Relaxed surfaces of Li6Sr5 (Cmmm)

Miller indices refer to the conventional cell with roughly a = 5.0 Å, b = 34.7 Å, c = 4.5 Å. A slab's termination, or an adsorbate's site, needn't be the most stable one. Unless it was free, the lattice is the bulk crystal's, which may come from another functional.

A (081) slab (24 Li and 20 Sr atoms), relaxed in PBEsol with the first 22 atoms held:
44
Lattice="5.1531 0 0 2.5766 24.8853 0 0 0 25.9405" pbc="T T F"
Li 5.153 1.059 10.81
Li 5.153 10.421 10.841
Li 2.577 16.674 10.872
Sr 5.153 4.617 11.254
Sr 2.577 20.203 11.286
Sr 5.153 14.112 11.415
Sr 2.577 8.022 11.544
Sr 5.153 23.607 11.576
Li 2.577 2.28 12.02
Li 2.577 11.55 11.958
Li 5.153 17.803 11.99
Li 2.577 22.866 13.921
Li 5.153 7.343 13.951
Li 2.577 13.596 13.982
Sr 5.153 1.539 14.364
Sr 2.577 17.125 14.396
Sr 5.153 11.034 14.526
Sr 2.577 4.943 14.655
Sr 5.153 20.529 14.687
Li 2.577 8.472 15.069
Li 5.153 14.725 15.1
Li 5.153 24.088 15.13
Li 5.153 4.254 7.639
Li 5.153 13.657 7.712
Li 2.577 19.777 7.711
Sr 5.153 7.819 8.294
Sr 2.577 23.345 8.307
Sr 5.153 17.32 8.549
Sr 2.577 1.887 8.599
Sr 2.577 11.213 8.57
Li 2.577 14.719 8.804
Li 2.577 5.42 8.885
Li 5.153 20.917 8.929
Li 5.153 4.229 17.011
Li 2.577 10.427 17.136
Li 2.577 19.726 17.055
Sr 2.577 23.259 17.341
Sr 5.153 7.826 17.392
Sr 2.577 13.933 17.371
Sr 2.577 1.801 17.634
Sr 5.153 17.327 17.647
Li 2.577 5.37 18.23
Li 5.153 11.489 18.228
Li 5.153 20.892 18.302

A (131) slab (24 Li and 20 Sr atoms), relaxed in PBEsol with the first 22 atoms held:
44
Lattice="6.7605 0 0 0.8686 18.3825 0 0 0 26.5904" pbc="T T F"
Li 3.059 0.644 10.91
Li 4.476 7.522 11.122
Sr 6.44 1.808 11.239
Li 5.892 14.274 11.299
Sr 1.095 8.602 11.427
Sr 2.512 15.659 11.69
Sr 3.059 4.334 11.953
Sr 4.476 11.127 12.142
Li 5.892 17.043 12.082
Li 6.44 5.414 12.259
Li 1.095 12.291 12.471
Li 1.095 18.118 14.119
Li 1.643 6.614 14.332
Sr 3.607 0.901 14.449
Li 3.059 13.367 14.508
Sr 5.023 7.694 14.637
Sr 6.44 14.751 14.9
Sr 0.227 3.426 15.163
Li 3.059 16.135 15.292
Sr 1.643 10.219 15.351
Li 3.607 4.506 15.469
Li 5.023 11.384 15.681
Li 6.067 1.616 7.709
Li 0.799 8.485 7.849
Li 2.113 15.215 7.995
Sr 2.702 2.712 8.198
Sr 4.178 9.552 8.375
Sr 5.454 16.691 8.672
Sr 6.029 5.282 8.834
Li 2.022 17.964 8.921
Li 2.614 6.36 9.019
Sr 0.738 12.054 9.077
Li 4.058 13.253 9.219
Li 4.893 17.157 17.371
Sr 1.453 18.356 17.513
Li 5.468 5.667 17.571
Li 6.929 12.446 17.669
Sr 2.054 6.746 17.756
Sr 3.497 13.719 17.918
Sr 3.904 2.475 18.216
Sr 5.38 9.315 18.393
Li 6.838 15.195 18.596
Li 0.523 3.542 18.741
Li 2.016 10.411 18.881

A (001) slab (18 Li and 15 Sr atoms), relaxed in PBEsol with the first 11 atoms held:
33
Lattice="5.1531 0 0 2.5766 17.6885 0 0 0 26.3401" pbc="T T F"
Sr 2.577 0 12.076
Sr 5.153 4.238 12.076
Li 5.153 7.985 12.076
Li 2.577 9.704 12.076
Sr 2.577 13.45 12.076
Li 5.153 1.439 14.264
Li 2.577 3.028 14.264
Sr 2.577 6.862 14.264
Sr 5.153 10.826 14.264
Li 5.153 14.661 14.264
Li 2.577 16.25 14.264
Li 5.153 7.926 7.368
Li 2.577 9.762 7.368
Sr 5.153 4.105 7.737
Sr 2.577 13.584 7.737
Sr 2.577 0 7.865
Sr 2.577 6.929 9.793
Sr 5.153 10.76 9.793
Li 2.577 3.03 9.932
Li 5.153 14.658 9.932
Li 5.153 1.433 9.951
Li 2.577 16.256 9.951
Sr 5.153 4.259 16.429
Sr 2.577 13.429 16.429
Sr 2.577 0 16.509
Li 5.153 7.989 16.459
Li 2.577 9.699 16.459
Sr 2.577 6.927 18.637
Sr 5.153 10.762 18.637
Li 2.577 3.134 18.664
Li 5.153 14.554 18.664
Li 5.153 1.506 18.774
Li 2.577 16.182 18.774
